Relaxed structures from a DFT study of Al substituting for Ir at the asymmetric 52.2° grain boundary (3 -4 0)/(2 -11 10) (Σ75) in CsCl-type IrAl

They can include metastable forms and reference structures, such as a clean host or a free molecule. Learned potentials proposed many of the starting structures, and made any amorphous part.

A form of the boundary (Al165Ir157), relaxed in r2SCAN:
322
Lattice="8.9808 0 -0.0012 -2.9936 14.968 -0.0082 -0.981 -5.6525 33.1805" pbc="T T T"
Ir 4.49 0 0
Ir 4.489 14.957 -0.004
Al -0.008 12.879 0.328
Al 2.981 12.875 0.328
Al 5.977 12.878 0.328
Ir -1.508 10.774 0.613
Ir 1.486 10.77 0.607
Ir 4.476 10.774 0.605
Al -0.01 8.675 0.908
Al 2.993 8.675 0.916
Al 5.984 8.675 0.909
Ir 1.504 6.586 1.189
Ir 4.496 6.581 1.196
Ir 7.489 6.585 1.186
Al 0.017 4.491 1.486
Al 3.01 4.492 1.494
Al 5.997 4.485 1.485
Ir 7.497 2.377 1.742
Ir 1.512 2.388 1.771
Ir 4.497 2.384 1.761
Al -0.001 0.284 2.1
Al 2.986 0.287 2.114
Al 5.989 0.283 2.106
Ir -1.512 13.178 2.398
Ir 1.483 13.169 2.396
Ir 4.475 13.164 2.401
Al -0.016 11.072 2.71
Al 2.972 11.072 2.717
Al 5.965 11.07 2.705
Ir -1.508 8.968 2.994
Ir 1.481 8.963 2.988
Ir 4.497 8.969 3
Al 0.007 6.871 3.321
Al 3.021 6.872 3.333
Al 5.994 6.866 3.314
Ir 7.505 4.762 3.524
Ir 1.528 4.786 3.568
Ir 4.513 4.762 3.573
Al 0.041 2.679 3.829
Al 5.999 2.668 3.835
Al 3.017 2.675 3.87
Ir 1.48 0.586 4.201
Ir 4.484 0.572 4.166
Ir 7.494 0.583 4.154
Al -0.042 13.464 4.564
Al 2.979 13.466 4.582
Al 5.95 13.478 4.564
Ir -1.546 11.367 4.753
Ir 1.459 11.382 4.756
Ir 4.462 11.369 4.765
Al 2.963 9.258 5.047
Al 6.076 9.246 5.249
Al -0.079 9.268 5.183
Ir -1.481 7.156 5.346
Ir 4.531 7.13 5.385
Ir 1.52 7.155 5.391
Al 0.052 5.091 5.689
Al 6.021 5.067 5.713
Ir 7.557 2.933 5.825
Al 3.066 5.086 5.763
Ir 1.537 2.964 5.933
Ir 4.539 2.951 5.907
Al 2.922 0.848 6.329
Al 6.043 0.824 6.283
Al -0.002 0.868 6.546
Ir 1.42 13.746 6.607
Ir -1.56 13.757 6.647
Ir 4.504 13.761 6.656
Al -0.186 11.55 6.84
Al 5.931 11.573 6.874
Al 2.937 11.72 6.894
Ir 4.413 9.418 7.047
Ir 1.514 9.568 7.091
Al -0.016 7.46 7.479
Ir -1.448 5.39 7.697
Al 3.056 7.412 7.718
Ir 1.581 5.371 7.841
Al 6.266 3.105 7.878
Al 0.04 3.302 7.872
Ir 4.625 5.289 7.898
Al 3.11 3.178 7.952
Al 6.037 7.524 7.956
Ir 4.562 1.143 8.2
Ir -0.909 9.408 8.803
Al 2.663 -0.66 9
Al 5.602 10.063 9.023
Ir -1.852 12.194 9.05
Al 4.598 12.856 9.109
Ir 3.071 10.773 9.152
Ir 5.097 -1.43 9.297
Ir 0.107 -0.023 9.305
Al 0.645 11.426 9.292
Al 1.432 8.894 9.403
Al 6.589 0.644 9.559
Al 1.503 2.016 9.906
Ir -1.08 2.756 9.962
Al 5.244 3.272 10.135
Al 0.368 4.895 10.072
Ir 2.912 4.175 10.161
Al 4.472 6.328 10.231
Ir 6.861 5.474 10.353
Ir 2.018 6.858 10.497
Al -0.553 7.551 10.509
Ir 6.044 8.315 10.734
Al 3.587 8.989 10.826
Al -1.376 10.459 11.026
Ir 5.047 11.174 11.175
Al 0.517 -1.683 11.307
Al 2.47 11.835 11.265
Al 4.454 -0.191 11.377
Ir 0.004 12.633 11.361
Ir 6.993 -1.032 11.511
Ir 1.981 0.375 11.731
Al -0.503 1.037 11.721
Ir 5.962 1.74 11.988
Al 3.457 2.418 11.953
Ir 0.968 3.18 12.132
Al -1.533 3.855 12.193
Ir 4.937 4.546 12.352
Al 2.467 5.25 12.427
Ir -0.026 5.943 12.505
Al 6.474 6.63 12.587
Al 1.476 8.123 12.633
Ir 3.997 7.336 12.709
Ir -0.969 8.742 12.928
Al 5.527 9.435 12.994
Ir 3.024 10.14 13.134
Al 0.542 10.801 13.057
Ir -1.972 11.551 13.31
Al 4.504 12.247 13.411
Ir 4.992 -2.019 13.512
Al 2.492 -1.321 13.608
Ir -0.017 -0.643 13.708
Al 6.484 0.045 13.795
Ir 3.981 0.748 13.912
Al 1.487 1.456 13.976
Ir -0.987 2.156 14.121
Al 5.48 2.851 14.202
Ir 2.986 3.544 14.321
Al 0.493 4.255 14.39
Ir 6.975 4.949 14.51
Al 4.476 5.646 14.601
Ir 1.987 6.364 14.682
Al -0.496 7.053 14.773
Ir 5.978 7.731 14.912
Al 3.5 8.443 14.979
Ir 1.018 9.146 15.085
Al -1.477 9.84 15.172
Ir 5.02 10.541 15.314
Al 2.5 11.246 15.387
Ir 0.012 11.931 15.48
Al 0.506 -2.334 15.584
Ir 6.974 -1.637 15.704
Al 4.485 -0.94 15.802
Ir 1.988 -0.241 15.899
Al -0.498 0.458 15.985
Ir 5.987 1.154 16.099
Al 3.498 1.839 16.195
Ir 1.018 2.556 16.296
Al -1.484 3.248 16.384
Ir 4.996 3.943 16.502
Al 2.501 4.648 16.589
Ir 0.01 5.372 16.669
Al 6.49 6.067 16.787
Ir 3.989 6.76 16.875
Al 1.509 7.477 16.976
Ir -0.98 8.161 17.072
Al 5.504 8.858 17.186
Ir 3.018 9.556 17.273
Al 0.522 10.256 17.369
Ir -1.968 10.953 17.467
Al 4.5 11.65 17.588
Ir 4.994 -2.616 17.691
Al 2.506 -1.93 17.784
Ir -0.014 -1.225 17.857
Al 6.483 -0.525 17.999
Ir 3.988 0.17 18.086
Al 1.506 0.872 18.192
Ir -0.972 1.584 18.259
Al 5.502 2.262 18.398
Ir 3.019 2.952 18.489
Al 0.53 3.67 18.57
Ir -1.968 4.366 18.662
Al 4.513 5.06 18.782
Ir 2.02 5.771 18.85
Al -0.473 6.464 18.969
Ir 5.993 7.159 19.05
Al 3.52 7.859 19.195
Ir 1.026 8.568 19.259
Al -1.478 9.27 19.376
Ir 5.023 9.959 19.463
Al 2.514 10.637 19.563
Ir 0.015 11.335 19.659
Al 0.503 -2.931 19.76
Ir 6.978 -2.235 19.861
Ir 1.982 -0.825 20.037
Al 4.464 -1.485 20.114
Al -0.521 -0.119 20.177
Ir 5.975 0.573 20.243
Al 3.531 1.193 20.538
Ir 1.009 1.98 20.462
Al -1.468 2.686 20.584
Ir 5.032 3.373 20.666
Al 2.539 4.066 20.744
Ir 0.069 4.77 20.819
Al 6.539 5.461 20.978
Ir 4.038 6.135 21.039
Al 1.55 6.898 21.218
Ir -0.956 7.576 21.183
Ir 3.025 8.94 21.44
Al 5.509 8.278 21.451
Ir -1.987 10.347 21.66
Ir 5.002 -3.317 21.81
Al 0.552 9.507 21.794
Al 2.536 -2.519 21.906
Al 4.49 10.999 21.864
Ir -0.041 -1.858 21.996
Al 6.383 -1.143 22.145
Al 1.42 0.326 22.345
Ir -1.037 1 22.437
Al 5.559 1.765 22.662
Ir 2.988 2.458 22.674
Ir -1.855 3.841 22.818
Al 0.534 2.987 22.94
Ir 2.094 5.141 23.01
Al -0.238 6.044 23.036
Al 4.638 4.421 23.099
Ir 6.086 6.559 23.209
Al 3.503 7.3 23.265
Al -1.583 8.672 23.613
Al 3.574 0.422 23.768
Al 4.361 -2.11 23.879
Ir 4.9 9.339 23.866
Ir -0.09 10.746 23.874
Ir 1.935 -1.458 24.019
Al 0.408 -3.54 24.062
Ir 6.859 -2.878 24.121
Al -0.596 -0.747 24.148
Al 2.343 9.975 24.171
Ir 5.915 -0.093 24.368
Ir 0.444 8.172 24.971
Al -1.031 1.792 25.215
Al 1.896 6.137 25.219
Ir 3.425 3.945 25.33
Ir 0.381 4.027 25.273
Al 4.966 6.013 25.299
Al -1.26 6.211 25.293
Al 1.95 1.904 25.453
Ir 6.454 3.925 25.475
Al 5.023 1.856 25.692
Ir 3.492 -0.253 26.08
Ir 0.593 -0.102 26.124
Al 2.069 -2.405 26.277
Al -0.925 -2.258 26.297
Al 5.192 -2.235 26.331
Ir 0.502 -4.445 26.515
Ir 6.566 -4.441 26.525
Ir 3.586 -4.43 26.564
Al 5.008 8.448 26.625
Al 2.084 8.467 26.842
Al -1.036 8.492 26.888
Ir 3.469 6.352 27.238
Ir -2.55 6.382 27.347
Ir 0.467 6.365 27.264
Al 1.94 4.229 27.408
Al -1.015 4.248 27.458
Al 4.954 4.225 27.482
Ir 0.475 2.185 27.786
Ir 3.486 2.161 27.78
Ir 6.487 2.159 27.825
Al -1.07 0.069 27.922
Al 5.085 0.047 27.988
Al 2.043 0.057 28.124
Ir 0.544 -2.054 28.406
Ir 3.548 -2.066 28.415
Ir 6.552 -2.051 28.418
Al -0.944 -4.163 28.607
Al 2.027 -4.15 28.589
Al 5.048 -4.149 28.607
Ir -2.488 8.733 29.017
Ir 0.522 8.744 29.005
Ir 3.526 8.73 28.97
Al -0.993 6.648 29.336
Al 1.989 6.64 29.301
Al 4.965 6.637 29.342
Ir 3.478 4.529 29.603
Ir -2.499 4.553 29.647
Ir 0.493 4.553 29.598
Al 1.986 2.444 29.838
Al 4.999 2.445 29.85
Al -0.988 2.45 29.857
Ir 0.51 0.347 30.171
Ir 6.514 0.347 30.177
Ir 3.525 0.353 30.183
Al -0.959 -1.754 30.466
Al 2.034 -1.756 30.454
Al 5.022 -1.756 30.461
Ir 3.523 -3.853 30.775
Ir 6.518 -3.863 30.774
Ir 0.531 -3.848 30.77
Al -0.983 9.032 31.065
Al 2.02 9.029 31.058
Al 5.007 9.032 31.071
Ir -2.491 6.939 31.429
Ir 0.509 6.932 31.41
Ir 3.494 6.927 31.4
Al -0.991 4.83 31.686
Al 1.996 4.823 31.677
Al 4.989 4.824 31.686
Ir -2.483 2.731 31.985
Ir 0.51 2.735 31.975
Ir 3.502 2.729 31.982
Al -0.978 0.64 32.262
Al 2.013 0.641 32.255
Al 5.016 0.641 32.263
Ir 0.53 -1.458 32.566
Ir 3.52 -1.455 32.564
Ir 6.515 -1.458 32.558
Al -0.97 -3.562 32.843
Al 2.025 -3.559 32.843
Al 5.014 -3.564 32.843
Ir 0.517 -5.641 33.175

A form of the boundary (Al167Ir159), relaxed in r2SCAN:
326
Lattice="8.9808 0 0.0042 -2.9936 14.968 -0.0078 -1.5196 -5.0701 33.5902" pbc="T T T"
Ir 1.496 -0.001 0.011
Ir 4.49 0 0
Al -0.007 12.868 0.3
Al 2.99 12.87 0.3
Al 5.982 12.869 0.3
Ir -1.503 10.766 0.591
Ir 1.49 10.771 0.588
Ir 4.483 10.773 0.585
Al -0.004 8.67 0.892
Al 2.989 8.672 0.888
Al 5.983 8.674 0.885
Ir 1.498 6.578 1.207
Ir 4.494 6.59 1.196
Ir 7.486 6.586 1.203
Al 0.008 4.497 1.523
Al 3.002 4.498 1.52
Al 5.994 4.497 1.516
Ir 1.508 2.396 1.785
Ir 4.497 2.389 1.788
Ir 7.492 2.4 1.779
Al 0.002 0.297 2.104
Al 3.002 0.292 2.096
Al 5.988 0.294 2.097
Ir -1.499 13.166 2.379
Ir 1.491 13.161 2.383
Ir 4.484 13.172 2.371
Al -0.013 11.058 2.693
Al 2.983 11.063 2.689
Al 5.975 11.068 2.685
Ir -1.508 8.96 2.977
Ir 1.488 8.95 2.969
Ir 4.487 8.971 2.964
Al 3.004 6.871 3.341
Al 5.991 6.867 3.329
Al -0.005 6.872 3.353
Ir 1.511 4.793 3.602
Ir 4.503 4.789 3.588
Ir 7.493 4.789 3.592
Al 0.026 2.692 3.88
Al 3.014 2.699 3.894
Al 5.99 2.692 3.879
Ir 1.529 0.595 4.161
Ir 4.498 0.583 4.181
Ir 7.479 0.591 4.156
Al 0.008 13.443 4.503
Al -2.998 13.459 4.493
Al 2.967 13.452 4.509
Ir 1.474 11.326 4.747
Ir 4.473 11.373 4.732
Ir -1.525 11.35 4.751
Al -0.036 9.246 5.091
Al 5.962 9.246 5.079
Al 2.985 9.25 5.055
Ir -1.503 7.159 5.408
Ir 1.503 7.169 5.415
Ir 4.491 7.164 5.381
Al 0.016 5.096 5.765
Al 3.061 5.101 5.806
Al 5.977 5.122 5.808
Ir 1.546 3.004 5.944
Ir 7.503 2.986 5.894
Ir 4.527 2.98 5.954
Al 0.039 0.868 6.192
Al 5.905 0.841 6.403
Al 3.107 0.874 6.393
Ir -1.497 13.729 6.518
Ir 4.463 13.72 6.546
Ir 1.461 13.732 6.575
Al -0.111 11.648 6.88
Al 2.979 11.678 6.879
Al 5.915 11.689 6.932
Ir -1.587 9.502 7.148
Ir 1.476 9.56 7.097
Ir 4.447 9.552 7.098
Al -0.05 7.433 7.602
Al 3.135 7.463 7.608
Ir -1.484 5.335 7.844
Ir 1.539 5.406 7.825
Al 6.049 3.126 7.977
Al 0.017 3.252 7.969
Ir 4.595 5.355 8.049
Al 3.055 3.221 8.099
Ir 1.515 1.126 8.228
Ir 7.567 1.055 8.193
Al 6.078 7.535 8.427
Al 0.044 -0.911 8.6
Al 6.143 -1.22 8.78
Ir 1.283 12.037 8.934
Al -0.086 9.832 9.027
Al 3.02 -0.695 9.08
Al 5.715 10.116 9.129
Al 2.976 10.232 9.083
Ir -1.639 12.039 9.081
Ir 1.607 7.784 9.529
Al 5.992 1.139 9.952
Ir 3.621 1.718 10.061
Ir -1.399 3.272 10.074
Al 0.189 5.42 10.117
Al 1.113 2.447 10.201
Al 5.054 3.872 10.271
Ir 2.633 4.608 10.313
Al 4.069 6.688 10.373
Ir 6.638 5.911 10.526
Al -0.699 7.915 10.872
Ir 5.752 8.543 11.008
Al 3.21 9.071 11.234
Ir 0.8 10.098 11.219
Al -1.701 10.661 11.241
Ir 4.729 11.265 11.228
Al 2.332 12.162 11.238
Al 0.27 -1.53 11.408
Ir -0.223 12.813 11.463
Ir 6.761 -0.753 11.584
Al 4.214 -0.091 11.711
Al -0.795 1.361 11.84
Ir 1.657 0.625 11.904
Ir 5.684 2.095 12.166
Al 3.154 2.817 12.206
Ir 0.682 3.539 12.336
Al 7.164 4.209 12.387
Al 2.168 5.691 12.505
Ir 4.656 4.896 12.555
Ir -0.288 6.253 12.767
Al 6.223 6.926 12.848
Al 1.254 8.301 12.97
Ir 3.743 7.607 13.072
Ir -1.221 9.034 13.187
Al 5.254 9.729 13.206
Ir 2.772 10.446 13.358
Al 0.258 11.156 13.41
Ir -2.246 11.83 13.501
Al 4.251 12.524 13.494
Ir 4.737 -1.75 13.674
Al 2.239 -1.055 13.726
Ir -0.275 -0.366 13.855
Al 6.236 0.322 13.915
Ir 3.734 1.05 14.082
Al 1.22 1.739 14.118
Ir -1.274 2.446 14.268
Al 5.198 3.169 14.398
Ir 2.702 3.859 14.506
Al 0.215 4.556 14.608
Ir 6.689 5.238 14.747
Al 4.221 5.933 14.866
Ir 1.728 6.645 14.942
Al -0.754 7.346 15.028
Ir 5.762 8.053 15.173
Al 3.248 8.756 15.246
Ir 0.76 9.444 15.341
Al -1.741 10.148 15.428
Ir 4.75 10.84 15.525
Al 2.248 11.532 15.6
Ir -0.257 12.231 15.707
Al 0.239 -2.036 15.773
Ir 6.723 -1.353 15.862
Al 4.232 -0.652 15.956
Ir 1.733 0.045 16.05
Al -0.762 0.731 16.136
Ir 5.72 1.437 16.253
Al 3.228 2.14 16.36
Ir 0.736 2.832 16.457
Al -1.754 3.526 16.563
Ir 4.729 4.235 16.703
Al 2.242 4.942 16.794
Ir -0.262 5.663 16.883
Al 6.221 6.372 17.023
Ir 3.732 7.066 17.129
Al 1.24 7.757 17.227
Ir -1.252 8.461 17.334
Al 5.23 9.167 17.451
Ir 2.735 9.853 17.537
Al 0.236 10.55 17.631
Ir -2.256 11.251 17.725
Al 4.229 11.934 17.813
Ir 4.724 -2.333 17.88
Al 2.219 -1.634 17.986
Ir -0.283 -0.942 18.062
Al 6.209 -0.25 18.159
Ir 3.707 0.454 18.246
Al 1.219 1.142 18.341
Ir -1.295 1.845 18.413
Al 5.222 2.552 18.558
Ir 2.74 3.253 18.644
Al 0.247 3.965 18.72
Ir -2.222 4.66 18.84
Al 4.253 5.342 18.978
Ir 1.765 6.039 19.081
Al -0.73 6.729 19.188
Ir 5.741 7.452 19.319
Al 3.248 8.159 19.469
Ir 0.734 8.848 19.505
Al -1.768 9.576 19.671
Ir 4.743 10.264 19.732
Al 2.229 10.953 19.861
Ir -0.269 11.648 19.913
Al 0.217 -2.626 20.093
Ir 6.713 -1.932 20.085
Al 4.21 -1.258 20.177
Ir 1.695 -0.548 20.229
Al -0.786 0.169 20.38
Ir 5.688 0.863 20.4
Ir 0.724 2.291 20.515
Al 3.214 1.597 20.617
Al -1.755 2.972 20.739
Ir 4.756 3.645 20.819
Ir -0.188 5.002 21.032
Al 2.299 4.207 21.081
Al -2.696 5.688 21.2
Ir 3.786 6.359 21.25
Al 1.313 7.081 21.381
Ir -1.216 7.803 21.42
Al 5.263 8.537 21.747
Ir 2.81 9.272 21.682
Al 0.253 9.989 21.876
Ir -2.293 10.651 22.003
Ir 4.69 -2.915 22.124
Al 4.197 11.428 22.179
Al 2.135 -2.264 22.349
Al 6.168 -0.763 22.345
Ir -0.261 -1.367 22.359
Ir 3.667 -0.2 22.368
Al 1.258 0.827 22.352
Ir -1.284 1.355 22.578
Al 5.167 1.982 22.715
Ir -2.171 3.987 23.061
Al 0.399 3.21 23.214
Ir 1.835 5.29 23.274
Al -0.586 6.026 23.316
Al 3.354 7.45 23.385
Al 4.278 4.478 23.469
Ir 5.867 6.626 23.513
Ir 0.847 8.179 23.525
Al -1.524 8.758 23.635
Ir 2.861 2.114 24.058
Ir 6.106 -2.141 24.506
Al 1.492 -0.334 24.504
Al -1.248 -0.218 24.458
Al 1.447 10.593 24.507
Al 4.553 0.066 24.56
Ir 3.185 -2.139 24.653
Al -1.676 11.118 24.807
Al 4.424 10.809 24.986
Al -1.611 2.363 25.16
Ir -3.1 8.843 25.394
Ir 2.953 8.772 25.358
Ir -0.127 4.543 25.537
Al 1.412 6.676 25.488
Al 4.451 6.646 25.618
Al -1.582 6.772 25.609
Ir 5.952 4.563 25.742
Ir 2.928 4.492 25.762
Al 1.333 2.435 25.978
Al 4.518 2.465 25.984
Ir 6.055 0.396 26.438
Ir 0.021 0.346 26.489
Ir 2.991 0.338 26.49
Al -1.448 -1.791 26.655
Al 1.489 -1.78 26.708
Al 4.578 -1.75 26.707
Ir 0.005 -3.822 27.04
Ir 3.006 -3.834 27.012
Ir 5.965 -3.831 27.068
Al 1.36 9.024 27.194
Al -1.438 9.057 27.184
Al 4.428 9.03 27.395
Ir -0.06 6.918 27.633
Ir 2.921 6.894 27.643
Ir -3.035 6.912 27.693
Al -1.509 4.776 27.779
Al 1.406 4.797 27.781
Al 4.451 4.802 27.821
Ir -0.024 2.734 28.205
Ir 2.964 2.728 28.171
Ir 5.97 2.739 28.179
Al 1.482 0.648 28.532
Al -1.494 0.652 28.507
Al 4.503 0.652 28.496
Ir 5.992 -1.452 28.836
Ir 2.993 -1.428 28.84
Ir -0.005 -1.475 28.855
Al 1.501 -3.554 29.078
Al 7.466 -3.561 29.094
Al 4.459 -3.545 29.083
Ir -3.012 9.307 29.431
Ir -0.03 9.314 29.406
Ir 2.939 9.303 29.425
Al -1.523 7.206 29.708
Al 1.454 7.199 29.693
Al 4.441 7.206 29.707
Ir -3.025 5.109 29.995
Ir -0.036 5.109 29.999
Ir 2.957 5.105 29.985
Al 1.464 3.027 30.246
Al 4.473 3.026 30.234
Al -1.523 3.03 30.258
Ir -0.019 0.927 30.622
Ir 2.98 0.948 30.618
Ir 5.975 0.937 30.61
Al -1.508 -1.17 30.902
Al 1.485 -1.165 30.898
Al 4.48 -1.16 30.894
Ir -0.016 -3.274 31.215
Ir 2.976 -3.263 31.203
Ir 5.966 -3.268 31.208
Al -1.521 9.604 31.49
Al 1.465 9.606 31.491
Al 4.465 9.601 31.482
Ir -3.024 7.498 31.808
Ir -0.029 7.509 31.799
Ir 2.96 7.502 31.802
Al -1.527 5.4 32.071
Al 1.466 5.4 32.067
Al 4.459 5.401 32.064
Ir -3.019 3.312 32.384
Ir -0.026 3.308 32.39
Ir 2.969 3.32 32.38
Al -1.516 1.223 32.701
Al 1.478 1.226 32.698
Al 4.471 1.228 32.694
Ir -0.016 -0.875 33.002
Ir 2.978 -0.873 32.999
Ir 5.971 -0.868 32.995
Al -1.515 -2.971 33.286
Al 1.478 -2.972 33.286
Al 4.474 -2.97 33.286
Ir 5.965 -5.069 33.584

The guest in the perfect crystal (Al73Ir71), relaxed in r2SCAN:
144
Lattice="13.3878 0 0 -6.6939 11.9744 0 -2.6776 5.9872 12.049" pbc="T T T"
Ir 0.001 0.002 0.002
Al 6.697 0.003 0.003
Ir 6.695 2.945 0.002
Ir 0.002 2.993 0.002
Ir 0.002 5.988 0.002
Ir 6.695 5.99 0.002
Ir 0.002 9.032 0.002
Ir 6.695 8.985 0.002
Al 4.649 1.527 0.684
Al 11.378 1.494 0.675
Al -2.005 4.493 0.672
Al 4.693 4.492 0.669
Al -2 7.487 0.669
Al 4.688 7.486 0.672
Al -2.044 10.451 0.684
Al 4.684 10.485 0.675
Ir 2.671 3.001 1.344
Ir 9.38 3.003 1.344
Ir 2.678 5.987 1.34
Ir 9.372 5.991 1.34
Ir -4.023 8.977 1.344
Ir 2.686 8.975 1.344
Ir -4.024 11.976 1.344
Ir 2.633 11.977 1.318
Al 0.67 1.498 2.011
Al 7.378 1.529 2.05
Al 0.667 4.493 2.011
Al 7.363 4.492 2.003
Al 0.67 7.487 2.003
Al 7.361 7.485 2.011
Al 0.684 10.45 2.049
Al 7.364 10.48 2.011
Ir -1.315 11.976 2.635
Ir -1.336 2.994 2.681
Ir 5.354 3.003 2.686
Ir -1.337 5.987 2.678
Ir 5.356 5.991 2.678
Ir -1.34 8.975 2.686
Ir 5.358 8.985 2.681
Ir 5.358 11.977 2.68
Al 10.044 4.494 3.349
Al 3.35 7.484 3.349
Al 3.35 10.484 3.345
Al 3.35 13.469 3.345
Al 3.348 4.494 3.351
Al -3.346 7.484 3.35
Al -3.34 10.484 3.35
Al -3.34 13.468 3.351
Ir 1.341 2.995 4.019
Ir 8.038 3.002 4.027
Ir 1.34 5.989 4.019
Ir 8.035 5.989 4.016
Ir 1.343 8.976 4.027
Ir 8.035 8.983 4.018
Ir -5.352 11.976 4.021
Ir 1.343 11.977 4.028
Al -0.667 4.491 4.688
Al 6.025 4.494 4.688
Al -0.669 7.484 4.69
Al 6.027 7.487 4.686
Al -0.672 10.484 4.685
Al 6.027 10.479 4.689
Al -0.672 13.469 4.685
Al 6.027 13.474 4.689
Ir 4.017 2.994 5.359
Ir 10.712 2.996 5.357
Ir -2.675 5.99 5.356
Ir 4.021 5.988 5.356
Ir -2.677 8.984 5.358
Ir 4.018 8.982 5.357
Ir -2.676 11.976 5.359
Ir 4.02 11.977 5.356
Al 2.008 4.492 6.024
Al 8.706 4.495 6.029
Al 2.01 7.483 6.028
Al 8.704 7.486 6.024
Al -4.685 10.479 6.028
Al 2.009 10.483 6.025
Al -4.686 13.47 6.024
Al 2.011 13.473 6.029
Ir -0.001 5.989 6.696
Ir 6.696 5.99 6.694
Ir 0.001 8.983 6.696
Ir 6.696 8.981 6.694
Ir -0.001 11.977 6.697
Ir 6.694 11.976 6.697
Ir -6.693 14.97 6.696
Ir 0.002 14.971 6.694
Al -2.008 4.492 7.364
Al 4.691 4.497 7.368
Al -2.008 7.487 7.364
Al 4.691 7.482 7.368
Al -2.008 10.479 7.366
Al 4.688 10.481 7.363
Al -2.006 13.472 7.365
Al 4.687 13.474 7.364
Ir 2.676 5.989 8.025
Ir 9.371 5.99 8.031
Ir -4.016 8.983 8.034
Ir 2.676 8.99 8.026
Ir -4.016 11.977 8.036
Ir 2.679 11.976 8.034
Ir -4.018 14.964 8.026
Ir 2.679 14.97 8.034
Al 0.669 4.497 8.708
Al 7.359 4.497 8.702
Al 0.669 7.482 8.708
Al 7.36 7.481 8.702
Al 0.669 10.481 8.704
Al 7.366 10.481 8.702
Al -6.025 13.472 8.704
Al 0.672 13.472 8.702
Ir -1.339 5.989 9.372
Ir 5.334 5.99 9.418
Ir -1.339 8.981 9.372
Ir 5.359 8.991 9.367
Ir -1.337 11.975 9.375
Ir 5.356 11.978 9.374
Ir -1.334 14.963 9.367
Ir 5.355 14.972 9.371
Al -3.344 7.486 10.042
Al 3.335 7.515 10.004
Al -3.342 10.481 10.042
Al 3.35 10.479 10.049
Al -3.344 13.474 10.05
Al 3.352 13.472 10.041
Al -3.358 16.438 10.005
Al 3.35 16.468 10.041
Ir 1.385 5.989 10.734
Ir 8.043 5.989 10.709
Ir 1.334 8.99 10.709
Ir 8.043 8.989 10.709
Ir -5.353 11.975 10.713
Ir 1.341 11.978 10.712
Ir -5.36 14.963 10.709
Ir 1.349 14.964 10.708
Al -0.665 7.481 11.378
Al 6.065 7.516 11.368
Al -0.669 10.479 11.381
Al 6.02 10.479 11.384
Al -0.673 13.474 11.384
Al 6.025 13.473 11.38
Al -0.629 16.438 11.368
Al -7.359 16.472 11.378
